Relaxed point defects in CuScSi2O6 (C2/c)

Each is one defect in a periodic cell, named by the atoms that it adds and removes. Nearby atoms may have rearranged, and its site needn't be the most stable one. Unless it was free, the lattice is the bulk crystal's, which may come from another functional.

Cu in place of one O atom (Cu9O47Sc8Si16, charge -4, atomic moments summing to 0.7 μB), loosely relaxed in r2SCAN:
80
Lattice="-9.8037 0 0.0164 -3.7306 0 9.9375 -1.8653 9.2707 4.9687" pbc="T T T"
O -8.981 0.673 1.006
Si -3.337 0.737 1.244
O -3.74 2.265 1.318
Cu -0.535 2.357 1.304
Si -7.392 0.998 1.444
O -1.848 0.502 1.865
O -7.106 2.394 2.268
O -2.372 4.514 2.746
O -4.902 3.927 3.229
O -9.826 2.425 3.304
Si -9.234 3.884 3.671
Sc -6.268 5.566 3.682
Sc -11.129 0.972 3.838
Si -3.395 3.839 3.808
O -7.918 6.639 3.751
Cu -6.361 2.238 4.026
O -2.839 2.362 4.192
O -7.728 4.05 4.246
O -10.218 4.539 4.794
O -8.118 0.281 5.142
O -3.346 4.728 5.185
O -5.82 5.32 5.731
O -10.636 6.942 5.681
O -10.643 0.572 5.794
O -5.708 2.234 5.878
Cu -7.696 8.352 5.929
Cu -2.336 2.363 6.051
Si -10.111 5.484 6.112
Si -5.18 0.731 6.166
O -8.701 2.407 6.201
Sc -7.201 3.724 6.22
Si -4.317 5.359 6.332
Sc -12.089 8.263 6.283
Si -9.103 0.757 6.44
O -8.617 5.368 6.737
O -3.675 0.575 6.753
O -3.725 6.806 6.752
O -6.18 0.031 7.233
O -6.179 9.057 7.177
O -11.153 5.004 7.276
O -9.096 9.093 7.644
O -4.316 4.433 7.671
O -11.797 2.592 7.915
Cu -8.815 2.247 8.161
O -6.788 3.862 8.271
O -11.585 8.582 8.299
Si -11.151 3.937 8.507
O -6.611 6.884 8.555
Cu -13.049 6.842 8.684
Si -6.139 8.393 8.677
Sc -12.787 0.982 8.822
Si -5.254 3.784 8.842
Sc -8.151 5.62 8.78
Si -10.044 8.554 8.849
O -9.628 4.051 9.107
O -9.532 7.068 9.223
O -4.631 8.642 9.224
O -4.641 2.351 9.25
O -7.025 0.044 9.725
Cu -9.872 1.01 9.652
O -12.128 4.361 9.734
O -7.106 9.199 9.711
O -5.21 4.722 10.174
O -12.629 6.733 10.603
O -7.725 5.203 10.743
Sc -9.218 3.313 11.116
Si -12.065 5.292 11.073
Sc -13.945 8.217 11.223
Si -6.212 5.359 11.295
Cu -9.731 7.103 11.273
O -10.521 5.175 11.583
O -5.657 6.842 11.641
O -13.06 4.698 12.199
O -10.857 8.496 12.182
O -13.422 8.512 13.137
O -8.562 7.02 13.403
Cu -14.867 6.959 13.617
Si -11.799 8.259 13.602
Si -7.991 8.502 13.615
O -6.467 8.593 14.197

Cu in place of one Sc atom (Cu9O48Sc7Si16, charge -2), loosely relaxed in r2SCAN:
80
Lattice="-9.8037 0 0.0164 -3.7306 0 9.9375 -1.8653 9.2707 4.9687" pbc="T T T"
O -6.315 0.183 0.183
O -8.835 0.565 0.81
Si -3.433 0.728 1.151
Si -7.307 0.725 1.347
O -1.905 0.568 1.69
O -6.811 2.222 1.727
O -4.424 0.187 2.315
O -2.349 4.367 2.638
O -9.76 2.471 3.104
O -4.87 4.048 3.224
Cu -6.387 2.298 3.623
Si -9.285 3.938 3.582
Sc -1.406 0.978 3.694
Sc -6.315 5.663 3.723
Si -3.348 3.795 3.791
Cu -1.426 6.923 3.793
O -2.943 2.27 4.017
O -7.778 4.067 4.223
O -7.723 7.074 4.265
O -10.269 4.392 4.793
O -8.112 0.22 5.182
O -3.266 4.674 5.162
O -6.009 2.238 5.525
O -10.439 1.157 5.577
O -5.754 5.258 5.71
O -10.747 6.789 5.741
Si -5.406 0.851 6.088
Si -10.243 5.305 6.133
Cu -2.337 1.41 6.21
Sc -7.235 3.714 6.219
Cu -7.236 7.048 6.218
Sc -2.333 8.248 6.21
Si -9.068 0.849 6.347
Si -4.226 5.305 6.307
O -8.714 5.258 6.73
O -3.721 6.788 6.702
O -4.037 1.16 6.862
O -8.462 2.237 6.909
O -6.36 0.221 7.254
O -11.204 4.669 7.276
O -4.199 4.389 7.645
O -9.069 9.076 7.659
O -6.689 4.066 8.215
O -6.747 7.076 8.17
O -11.573 8.675 8.213
O -11.526 2.27 8.427
Si -11.12 3.795 8.649
Cu -13.039 6.921 8.65
Si -6.151 8.527 8.625
Sc -13.062 0.975 8.742
Sc -8.152 5.663 8.716
Cu -8.085 2.298 8.81
Si -10.073 8.546 8.831
Si -5.183 3.935 8.857
O -4.614 8.616 9.11
O -9.598 4.049 9.215
O -9.557 7.07 9.248
O -4.707 2.47 9.337
O -12.119 4.371 9.802
O -7.102 9.083 9.827
O -5.155 4.965 10.121
O -12.4 6.885 10.508
O -7.659 2.224 10.705
O -7.663 5.249 10.692
Si -12.044 5.429 11.04
Cu -14 2.44 11.197
Sc -9.1 3.637 11.189
Cu -9.101 6.972 11.187
Cu -4.211 7.961 11.165
Si -6.155 5.426 11.339
O -10.536 5.248 11.685
O -5.797 6.881 11.873
O -13.046 4.966 12.255
O -11.099 9.082 12.546
O -8.643 7.071 13.126
O -13.588 8.611 13.256
Si -8.128 8.547 13.543
Si -12.052 8.524 13.746
O -6.628 8.676 14.161
O -9.132 9.076 14.715

Cu in place of one Sc atom (Cu9O48Sc7Si16, charge -1, atomic moments summing to 1 μB), relaxed in r2SCAN:
80
Lattice="-9.8037 0 0.0164 -3.7306 0 9.9375 -1.8653 9.2707 4.9687" pbc="T T T"
O -6.351 0.169 0.148
O -8.845 0.56 0.795
Si -3.427 0.715 1.162
Si -7.313 0.713 1.336
O -1.896 0.562 1.704
O -6.811 2.204 1.721
O -4.388 0.173 2.352
O -2.346 4.403 2.649
O -9.758 2.466 3.106
O -4.866 4.031 3.227
Cu -6.389 2.29 3.62
Si -9.279 3.934 3.589
Sc -11.182 1.013 3.7
Sc -6.303 5.651 3.721
Cu -11.165 6.93 3.737
Si -3.342 3.815 3.799
O -2.908 2.296 4.055
O -7.773 4.056 4.222
O -7.726 7.054 4.255
O -10.272 4.395 4.79
O -8.11 0.223 5.165
O -3.263 4.714 5.158
O -6.003 2.237 5.527
O -10.447 1.122 5.583
O -5.754 5.272 5.718
O -10.756 6.796 5.695
Si -5.415 0.847 6.095
Si -10.242 5.319 6.124
Cu -2.334 1.509 6.209
Sc -7.235 3.711 6.219
Cu -7.235 7.031 6.218
Sc -2.334 8.252 6.209
Si -9.055 0.844 6.341
Si -4.228 5.32 6.315
O -8.716 5.271 6.721
O -3.713 6.795 6.749
O -4.024 1.126 6.854
O -8.467 2.235 6.907
O -6.36 0.226 7.271
O -11.207 4.71 7.279
O -4.197 4.394 7.648
O -9.084 9.053 7.641
O -6.696 4.055 8.215
O -6.744 7.057 8.18
O -11.592 8.643 8.219
O -11.56 2.295 8.39
Si -11.127 3.815 8.64
Sc -3.287 1.011 8.735
Sc -8.164 5.651 8.718
Cu -3.306 6.927 8.708
Si -6.164 8.502 8.652
Cu -8.082 2.291 8.814
Si -5.19 3.932 8.849
Si -10.079 8.532 8.826
O -9.604 4.033 9.211
O -4.627 8.564 9.205
O -4.711 2.464 9.332
O -9.573 7.056 9.25
O -12.125 4.407 9.788
O -7.117 9.068 9.842
O -5.144 4.957 10.114
O -12.447 6.899 10.563
O -7.659 2.206 10.714
O -7.66 5.25 10.693
Si -12.051 5.431 11.055
Cu -4.198 2.438 11.179
Sc -9.1 3.625 11.188
Cu -9.099 6.959 11.187
Cu -4.2 8.139 11.175
Si -6.148 5.43 11.322
O -10.54 5.249 11.683
O -5.75 6.896 11.815
O -13.055 4.957 12.261
O -11.083 9.067 12.533
O -8.628 7.058 13.123
O -13.573 8.566 13.165
Si -8.123 8.535 13.548
Si -12.037 8.499 13.72
O -6.611 8.645 14.155
O -9.118 9.054 14.733

Cu in place of one Si atom (Cu9O48Sc8Si15, charge -3), loosely relaxed in r2SCAN:
80
Lattice="-9.8037 0 0.0164 -3.7306 0 9.9375 -1.8653 9.2707 4.9687" pbc="T T T"
O -9.022 0.323 0.628
Si -3.429 0.751 1.145
Cu -9.949 2.245 1.247
Cu -7.628 1.253 1.339
O -1.909 0.558 1.738
O -6.596 2.486 2.157
O -2.315 4.548 2.791
O -9.777 2.435 3.239
O -4.826 4.185 3.336
Sc -1.387 1.005 3.665
Si -9.288 3.9 3.704
Sc -6.353 5.696 3.84
Cu -6.255 2.206 3.942
Si -3.335 3.947 3.908
O -2.825 2.437 4.24
O -7.801 4.116 4.327
O -7.707 7.212 4.344
O -8.103 0.249 4.943
O -10.293 4.31 4.925
O -3.282 4.795 5.298
O -10.638 0.624 5.64
O -10.752 6.762 5.635
O -5.733 2.276 5.804
O -5.825 5.255 5.801
Si -5.24 0.763 6.103
Cu -8.3 7.762 6.108
Si -9.084 0.686 6.152
Cu -12.116 2.377 6.179
Si -10.219 5.346 6.181
Sc -2.359 8.221 6.162
Sc -7.235 3.649 6.291
Si -4.326 5.359 6.421
O -8.615 2.158 6.633
O -3.739 0.611 6.703
O -8.706 5.233 6.788
O -3.827 6.837 6.815
O -6.278 0.168 7.195
O -6.262 9.224 7.159
O -11.202 4.942 7.412
O -9.012 8.718 7.54
O -4.271 4.404 7.733
O -11.704 2.496 8.093
O -11.612 8.567 8.184
O -6.761 3.925 8.296
O -6.631 6.924 8.498
Cu -8.955 2.059 8.618
Si -6.209 8.461 8.585
Si -11.16 3.904 8.666
Cu -3.283 6.923 8.713
Si -10.048 8.414 8.699
Sc -12.991 0.96 8.76
Sc -8.138 5.651 8.77
Si -5.248 3.8 8.894
O -4.691 8.707 9.174
O -4.679 2.338 9.269
O -9.632 3.973 9.258
O -9.667 6.951 9.326
O -9.8 0.653 9.639
O -7.168 9.18 9.698
O -12.13 4.384 9.878
O -5.152 4.731 10.225
O -12.63 6.823 10.641
O -7.633 5.303 10.763
O -7.55 2.289 10.942
Si -12.093 5.39 11.157
Cu -9.167 6.956 11.228
Sc -13.975 8.292 11.16
Sc -9.052 3.608 11.29
Si -6.121 5.4 11.342
O -5.58 6.886 11.683
O -10.599 5.364 11.779
O -13.094 4.893 12.349
O -10.89 8.821 12.289
O -13.397 8.665 13.087
O -8.665 7.065 13.168
Si -8.11 8.537 13.512
Cu -14.859 6.977 13.647
Si -11.837 8.667 13.638
O -6.595 8.535 14.069
O -9.044 9.218 14.637

Cu in place of one Si atom (Cu9O48Sc8Si15, charge -2, atomic moments summing to 1 μB), loosely relaxed in r2SCAN:
80
Lattice="-9.8037 0 0.0164 -3.7306 0 9.9375 -1.8653 9.2707 4.9687" pbc="T T T"
O -9.022 0.433 0.633
Si -3.425 0.767 1.135
Cu -7.356 1.006 1.243
Cu -10.051 2.149 1.25
O -1.905 0.571 1.729
O -6.576 2.401 2.101
O -2.329 4.557 2.805
O -9.758 2.423 3.204
O -4.84 4.157 3.361
Sc -1.394 1.004 3.675
Si -9.28 3.885 3.702
Cu -6.262 2.314 3.91
Si -3.334 3.944 3.927
Sc -6.351 5.71 3.855
O -2.813 2.439 4.257
O -7.781 4.073 4.321
O -7.711 7.229 4.359
O -10.276 4.297 4.93
O -8.105 0.248 4.952
O -3.282 4.801 5.31
O -10.636 0.621 5.643
O -10.751 6.766 5.637
O -5.747 2.29 5.788
O -5.827 5.273 5.81
Si -5.254 0.77 6.064
Si -9.084 0.693 6.159
Cu -12.112 2.368 6.203
Si -10.224 5.341 6.181
Cu -8.287 7.658 6.156
Sc -2.344 8.229 6.16
Sc -7.236 3.662 6.309
Si -4.324 5.377 6.428
O -8.616 2.166 6.64
O -3.751 0.609 6.668
O -8.703 5.264 6.784
O -3.81 6.854 6.813
O -6.261 9.207 7.121
O -6.275 0.15 7.159
O -11.196 4.929 7.421
O -9.028 8.69 7.539
O -4.274 4.427 7.745
O -11.709 2.479 8.127
O -11.609 8.579 8.178
O -6.77 3.939 8.308
O -6.646 6.933 8.483
Cu -8.936 2.081 8.607
Si -6.209 8.467 8.563
Sc -13.05 0.959 8.702
Si -11.163 3.898 8.679
Cu -3.275 6.918 8.718
Si -10.06 8.408 8.719
Sc -8.137 5.655 8.783
Si -5.252 3.817 8.9
O -4.699 2.343 9.248
O -4.693 8.705 9.163
O -9.633 3.958 9.276
O -9.67 6.95 9.342
O -7.189 0.015 9.63
O -9.839 0.693 9.63
O -7.178 9.216 9.645
O -12.128 4.345 9.908
O -5.156 4.731 10.24
O -12.616 6.814 10.641
O -7.64 5.315 10.778
O -7.558 2.306 10.963
Sc -13.975 8.281 11.149
Si -12.089 5.38 11.167
Cu -9.193 6.969 11.25
Sc -9.033 3.638 11.304
Si -6.124 5.405 11.355
O -5.581 6.892 11.69
O -10.588 5.342 11.79
O -10.894 8.851 12.321
O -13.085 4.901 12.367
O -13.414 8.675 13.096
O -8.675 7.079 13.188
Si -8.117 8.558 13.501
Cu -14.867 6.972 13.649
Si -11.861 8.671 13.646
O -6.604 8.562 14.077

Sc in place of one O atom (Cu8O47Sc9Si16, charge +1), loosely relaxed in r2SCAN:
80
Lattice="-9.8037 0 0.0164 -3.7306 0 9.9375 -1.8653 9.2707 4.9687" pbc="T T T"
O -8.845 0.565 0.77
Si -7.231 0.662 1.226
Si -3.452 0.735 1.153
O -6.756 2.249 1.573
O -1.942 0.658 1.728
O -4.463 0.277 2.334
O -2.404 4.403 2.676
O -9.811 2.428 3.159
O -4.898 3.984 3.317
Cu -6.368 2.339 3.631
Sc -1.417 1.034 3.728
Si -9.327 3.884 3.655
Cu -11.099 6.954 3.744
Sc -6.378 5.683 3.825
Si -3.358 3.886 3.892
O -2.846 2.414 4.314
O -7.803 3.971 4.266
O -7.734 7.13 4.32
O -10.309 4.336 4.874
O -8.155 0.418 5.02
O -3.308 4.875 5.175
O -10.695 0.673 5.73
O -5.894 2.212 5.682
O -10.718 6.831 5.695
O -5.844 5.22 5.784
Si -5.33 0.762 6.105
Si -10.249 5.354 6.142
Cu -7.392 7.209 6.21
Sc -12.132 8.233 6.246
Si -9.148 0.606 6.298
Cu -12.111 2.238 6.299
Sc -7.287 3.626 6.262
Si -4.31 5.393 6.343
O -3.814 0.683 6.721
O -3.826 6.885 6.748
O -8.74 5.201 6.766
O -8.672 1.962 7.098
O -6.305 0.227 7.347
O -11.276 4.87 7.321
O -9.064 9.134 7.628
O -4.198 4.44 7.661
O -6.803 7.095 8.102
O -6.713 3.976 8.248
O -11.619 8.675 8.202
O -11.502 2.392 8.32
Cu -6.954 1.913 8.477
Si -6.272 8.548 8.594
Sc -13.065 0.93 8.738
Si -11.211 3.975 8.652
Sc -8.202 5.714 8.729
Cu -3.311 6.957 8.656
Si -5.174 3.93 8.848
Si -10.084 8.608 8.769
Sc -9.526 1.742 9.248
O -4.688 2.422 9.235
O -9.668 4.034 9.228
O -9.612 7.121 9.227
O -4.749 8.667 9.174
O -12.207 4.398 9.842
O -7.248 9.026 9.806
O -5.161 4.881 10.153
O -7.789 2.146 10.51
O -12.686 6.828 10.587
O -7.672 5.287 10.701
Si -12.159 5.404 11.124
Cu -13.935 2.292 11.167
Cu -9.388 7.07 11.222
Sc -4.234 8.25 11.16
Sc -9.132 3.798 11.292
Si -6.164 5.403 11.333
O -10.628 5.298 11.73
O -5.665 6.879 11.758
O -10.947 8.442 12.082
O -13.119 4.925 12.343
O -13.481 8.617 13.121
O -8.599 6.977 13.167
Si -8.088 8.432 13.587
Si -11.838 8.599 13.566
O -6.585 8.629 14.175
O -9.111 9.015 14.743

Sc in place of one O atom (Cu8O47Sc9Si16, charge +3), loosely relaxed in r2SCAN:
80
Lattice="-9.8037 0 0.0164 -3.7306 0 9.9375 -1.8653 9.2707 4.9687" pbc="T T T"
O -6.532 0.243 0.205
Cu -9.752 1.592 1.033
Si -3.429 0.815 1.101
Si -7.6 0.916 1.238
O -1.895 0.739 1.709
O -6.852 2.261 1.896
O -4.425 0.333 2.367
O -2.304 4.422 2.633
O -7.49 0.027 2.708
O -4.833 3.981 3.247
O -9.582 2.304 3.408
Cu -4.792 1.927 3.581
Sc -1.445 0.976 3.735
Si -9.353 3.913 3.655
Sc -6.33 5.701 3.728
Si -3.284 4.002 3.835
Sc -7.419 1.878 3.88
O -7.785 3.928 4.231
O -2.817 2.486 4.275
O -7.782 7.081 4.27
O -10.327 4.467 4.805
O -8.276 0.229 5.076
O -3.287 4.964 5.131
O -5.995 2.099 5.434
O -10.741 0.59 5.723
O -5.827 5.206 5.703
O -10.745 6.915 5.708
Si -5.401 0.68 6.049
Si -10.252 5.425 6.128
Cu -12.122 2.378 6.203
Cu -7.286 7.054 6.155
Sc -2.53 8.109 6.182
Si -9.244 0.756 6.346
Sc -7.273 3.747 6.313
Si -4.325 5.329 6.34
O -3.867 0.658 6.575
O -8.66 2.234 6.629
O -8.719 5.263 6.706
O -3.911 6.814 6.841
O -6.371 0.254 7.269
O -11.238 4.902 7.306
O -4.243 4.286 7.58
O -6.783 7.042 8.041
O -11.628 2.405 8.092
O -11.768 8.559 8.188
O -6.722 3.971 8.253
Sc -3.296 1.019 8.496
Cu -8.204 2.351 8.627
Si -11.16 3.883 8.572
Si -6.258 8.467 8.556
Sc -8.182 5.637 8.709
Cu -3.34 6.806 8.739
Si -5.18 3.815 8.84
Si -10.262 8.433 8.765
O -4.69 2.331 9.249
O -9.632 3.999 9.174
O -9.634 7.031 9.188
O -4.756 8.638 9.162
O -7.326 8.96 9.709
O -12.143 4.341 9.783
O -5.122 4.846 10.09
O -7.735 2.25 10.599
O -12.595 6.805 10.65
O -7.655 5.27 10.685
Si -12.104 5.321 11.077
Cu -9.132 6.931 11.144
Sc -4.214 8.191 11.14
Sc -9.124 3.677 11.165
Si -6.115 5.381 11.258
O -10.584 5.25 11.697
O -5.655 6.865 11.701
O -13.102 4.768 12.24
O -11.03 9.127 12.653
O -8.667 7.071 13.086
O -13.558 8.645 13.146
Si -8.153 8.539 13.541
Cu -5.175 6.975 13.66
Si -12.054 8.555 13.793
O -6.62 8.632 14.126
O -9.107 9.033 14.776

Sc in place of one O atom (Cu8O47Sc9Si16, charge -1), loosely relaxed in r2SCAN:
80
Lattice="-9.8037 0 0.0164 -3.7306 0 9.9375 -1.8653 9.2707 4.9687" pbc="T T T"
O -9.005 0.534 0.933
Si -7.329 0.635 1.119
Si -3.475 0.711 1.144
Cu -10.257 2.291 1.276
O -6.747 2.204 1.555
O -1.967 0.649 1.757
O -4.458 0.292 2.369
O -2.414 4.422 2.673
O -9.839 2.425 3.209
O -4.902 3.95 3.301
Cu -6.353 2.249 3.613
Sc -1.419 0.988 3.74
Si -9.323 3.877 3.671
Sc -6.359 5.681 3.82
Si -3.371 3.883 3.875
O -2.837 2.415 4.291
O -7.799 3.933 4.268
O -7.716 7.077 4.287
O -5.298 8.941 4.846
O -10.299 4.385 4.878
O -8.176 0.421 5.015
O -3.321 4.863 5.17
O -10.696 0.631 5.75
O -5.849 2.203 5.708
O -10.668 6.897 5.658
O -5.846 5.195 5.785
Si -10.207 5.434 6.123
Si -5.264 0.764 6.159
Cu -12.077 2.344 6.215
Cu -7.443 7.361 6.196
Sc -2.361 8.231 6.221
Si -9.151 0.61 6.323
Sc -7.278 3.593 6.264
Si -4.324 5.371 6.35
O -3.747 0.666 6.739
O -8.71 5.219 6.747
O -3.855 6.858 6.768
O -8.661 2.005 7.043
O -11.254 5.077 7.331
O -6.265 0.229 7.378
O -9.102 9.158 7.602
O -4.192 4.414 7.661
O -11.548 2.581 8.114
O -6.812 7.114 8.105
O -6.692 3.944 8.242
O -11.651 8.625 8.24
Cu -7.076 1.885 8.499
Si -11.21 4.089 8.595
Si -6.27 8.554 8.615
Sc -8.2 5.721 8.72
Cu -3.346 6.941 8.685
Sc -12.789 0.939 8.812
Si -10.095 8.619 8.753
Si -5.156 3.868 8.852
O -9.68 4.104 9.203
O -9.589 7.139 9.217
O -4.744 8.653 9.179
Sc -9.725 1.768 9.259
O -4.626 2.4 9.265
O -12.194 4.433 9.825
O -7.227 9.041 9.838
O -5.166 4.847 10.146
O -7.778 2.121 10.497
O -12.676 6.83 10.615
O -7.681 5.261 10.675
Si -12.151 5.403 11.134
Cu -9.54 7.129 11.231
Sc -4.237 8.26 11.199
Sc -9.134 3.747 11.25
Si -6.18 5.391 11.303
O -10.625 5.285 11.735
O -5.704 6.873 11.692
O -10.878 8.481 12.141
O -13.114 4.89 12.336
O -13.451 8.44 13.12
O -8.569 6.955 13.156
Cu -14.845 6.95 13.635
Si -8.032 8.402 13.593
Si -11.836 8.629 13.663
O -6.527 8.543 14.159

Sc in place of one O atom (Cu8O47Sc9Si16, charge -3), loosely relaxed in r2SCAN:
80
Lattice="-9.8037 0 0.0164 -3.7306 0 9.9375 -1.8653 9.2707 4.9687" pbc="T T T"
O -8.966 0.72 0.745
Si -3.551 0.539 0.857
Si -7.346 0.933 1.193
Cu -0.54 2.221 1.337
O -2.057 0.77 1.704
O -7.078 2.358 2.014
O -2.421 4.522 2.817
O -9.888 2.481 3.318
O -4.938 4.045 3.418
Sc -1.506 1.04 3.663
Si -9.352 3.927 3.767
Cu -6.597 2.196 3.902
Sc -6.335 5.755 3.861
Si -3.414 3.941 3.963
O -7.814 7.052 4.001
O -2.895 2.46 4.334
O -7.838 4.048 4.367
O -5.314 0.069 4.551
O -8.22 0.483 4.849
O -10.324 4.46 4.965
O -4.713 8.257 5.222
O -3.348 4.893 5.28
Cu -7.519 8.743 5.516
O -10.728 0.641 5.647
O -10.809 6.918 5.732
O -5.882 2.243 5.846
O -5.868 5.321 5.865
Si -5.267 0.752 6.021
Sc -2.65 8.318 6.089
Si -9.174 0.666 6.197
Cu -12.068 2.364 6.211
Si -10.24 5.497 6.23
Sc -7.319 3.667 6.332
Si -4.353 5.422 6.449
O -3.753 0.666 6.62
O -8.701 2.108 6.824
O -8.726 5.323 6.833
O -3.708 6.786 6.998
O -6.247 8.976 7.096
O -9.178 9.087 7.435
O -11.202 5.001 7.468
O -4.276 4.426 7.73
O -11.587 2.482 8.098
O -11.72 8.7 8.092
O -6.78 3.881 8.336
Sc -12.9 0.919 8.648
Si -6.213 8.41 8.587
Si -10.175 8.637 8.619
Si -11.178 3.932 8.68
O -6.675 6.883 8.67
Cu -6.513 1.512 8.785
Sc -8.234 5.697 8.84
Cu -12.97 6.845 8.821
Si -5.235 3.853 8.886
Sc -9.084 1.707 9.076
O -9.667 7.172 9.142
O -4.661 2.355 9.152
O -4.712 8.699 9.154
O -9.659 3.888 9.298
O -12.166 4.324 9.905
O -5.199 4.66 10.285
O -12.674 6.75 10.678
O -7.721 5.17 10.79
O -7.986 2.12 11.053
Cu -9.289 7.155 11.086
Sc -4.233 8.233 11.098
Si -12.122 5.33 11.202
Sc -9.207 3.62 11.423
Si -6.212 5.365 11.364
O -5.654 6.845 11.667
O -10.611 5.277 11.781
O -10.872 8.415 11.826
O -8.066 9.109 11.945
O -13.134 4.867 12.38
O -8.613 6.995 13.043
O -13.43 8.609 13.01
Si -11.74 8.594 13.301
Si -8.034 8.462 13.53
Cu -14.781 7.005 13.664
O -6.404 8.641 13.918

Sc in place of one O atom (Cu8O47Sc9Si16, charge +2, atomic moments summing to 0.7 μB), loosely relaxed in r2SCAN:
80
Lattice="-9.8037 0 0.0164 -3.7306 0 9.9375 -1.8653 9.2707 4.9687" pbc="T T T"
O -8.768 0.478 0.768
Si -3.444 0.673 1.152
Si -7.192 0.458 1.302
Cu -10.144 2.262 1.252
O -1.929 0.631 1.726
O -4.449 0.372 2.394
O -2.454 4.3 2.625
O -7.32 0.501 2.992
O -9.81 2.371 3.197
O -4.943 3.78 3.282
Si -9.29 3.839 3.628
Sc -1.445 0.997 3.733
Cu -6.408 2.178 3.748
Cu -1.464 6.841 3.729
Sc -6.363 5.622 3.767
Si -3.393 3.813 3.871
O -7.814 6.946 4.057
O -7.746 3.899 4.199
O -2.841 2.381 4.368
O -10.251 4.356 4.831
O -5.437 8.835 4.908
O -3.359 4.893 5.082
O -8.19 0.144 5.354
O -10.749 6.823 5.636
O -10.747 0.586 5.739
O -5.846 5.283 5.738
O -5.862 2.239 5.817
Si -10.211 5.372 6.093
Si -5.334 0.765 6.18
Sc -7.269 3.676 6.228
Cu -7.97 7.689 6.227
Cu -12.16 2.294 6.313
Si -4.314 5.411 6.301
Sc -12.128 8.217 6.266
Si -9.26 0.772 6.356
O -8.683 5.347 6.692
O -3.821 0.626 6.779
O -8.804 2.26 6.833
O -3.78 6.864 6.775
O -11.215 4.869 7.278
O -6.341 0.28 7.438
O -4.179 4.432 7.603
O -6.855 7.169 8.045
O -11.474 2.379 8.232
O -6.687 3.991 8.229
O -11.577 8.693 8.232
Cu -6.632 1.886 8.637
Si -11.179 3.956 8.597
Si -6.292 8.572 8.615
Sc -8.144 5.721 8.664
Cu -3.266 6.959 8.703
Sc -13.055 0.941 8.768
Si -5.137 3.973 8.815
Si -10.075 8.699 8.871
Sc -9.348 1.807 8.959
O -9.495 7.202 9.123
O -9.617 3.97 9.16
O -4.767 8.618 9.202
O -4.633 2.473 9.264
O -12.172 4.428 9.77
O -7.256 9.056 9.851
O -5.155 4.923 10.12
O -7.691 2.076 10.381
O -7.693 5.232 10.679
O -12.589 6.856 10.67
O -10.276 1.943 10.911
Si -12.104 5.374 11.101
Cu -9.098 7.001 11.089
Sc -9.125 3.69 11.24
Sc -4.265 8.202 11.189
Si -6.179 5.347 11.318
O -10.565 5.186 11.667
O -5.699 6.821 11.779
O -13.085 4.818 12.268
O -11.096 9.247 12.776
O -8.65 6.995 13.043
O -13.572 8.609 13.197
Si -8.137 8.407 13.623
Si -12.1 8.456 13.905
O -6.63 8.609 14.207

Sc in place of one O atom (Cu8O47Sc9Si16, charge -2, atomic moments summing to 0.7 μB), loosely relaxed in r2SCAN:
80
Lattice="-9.8037 0 0.0164 -3.7306 0 9.9375 -1.8653 9.2707 4.9687" pbc="T T T"
O -8.953 0.764 0.738
Si -3.475 0.554 0.861
Si -7.37 1.02 1.252
Cu -0.504 2.276 1.331
O -2.017 0.783 1.699
O -7.1 2.421 2.09
O -2.402 4.497 2.791
O -9.877 2.454 3.33
O -4.912 4.037 3.404
Sc -1.508 1.051 3.66
Si -9.341 3.913 3.743
Sc -6.332 5.698 3.838
O -7.965 6.8 3.817
Cu -6.52 2.271 3.935
Si -3.387 3.947 3.961
O -2.877 2.47 4.36
O -7.837 4.023 4.367
O -5.314 0.068 4.54
O -8.193 0.437 4.846
O -10.319 4.461 4.931
O -4.724 8.263 5.243
O -3.345 4.929 5.256
O -10.719 0.641 5.632
Cu -7.556 8.812 5.593
O -10.81 6.911 5.724
O -5.876 2.244 5.86
O -5.869 5.317 5.857
Si -5.262 0.749 6.009
Si -9.164 0.701 6.122
Sc -2.639 8.29 6.102
Cu -12.07 2.358 6.248
Si -10.238 5.481 6.207
Sc -7.32 3.679 6.325
Si -4.351 5.419 6.443
O -3.749 0.664 6.613
O -8.735 2.089 6.847
O -8.728 5.316 6.824
O -3.715 6.778 7.024
O -6.253 9.025 7.068
O -11.199 4.953 7.433
O -9.176 9.081 7.42
O -4.275 4.391 7.7
O -11.529 2.427 8.148
O -11.713 8.686 8.089
O -6.787 3.864 8.33
O -6.684 6.899 8.621
Si -6.216 8.424 8.562
Si -10.166 8.605 8.601
Sc -12.965 0.932 8.653
Si -11.161 3.919 8.672
Cu -6.557 1.535 8.758
Sc -8.224 5.692 8.828
Si -5.238 3.858 8.87
Cu -12.98 6.837 8.857
Sc -9.133 1.669 9.092
O -4.716 8.693 9.143
O -4.687 2.358 9.161
O -9.664 7.155 9.165
O -9.64 3.865 9.293
O -12.158 4.356 9.87
O -5.191 4.709 10.241
O -12.609 6.788 10.716
O -7.708 5.187 10.785
O -7.984 2.096 10.996
Cu -9.297 7.183 11.109
Sc -4.223 8.238 11.099
Si -12.095 5.33 11.195
Sc -9.191 3.626 11.413
Si -6.194 5.367 11.354
O -10.573 5.244 11.744
O -5.626 6.843 11.692
O -8.067 9.132 11.953
O -10.897 8.653 12.055
O -13.125 4.803 12.325
O -8.683 7.031 13.047
O -13.424 8.688 13.027
Si -11.822 8.39 13.452
Si -8.061 8.479 13.54
Cu -14.842 6.964 13.672
O -6.424 8.643 13.925
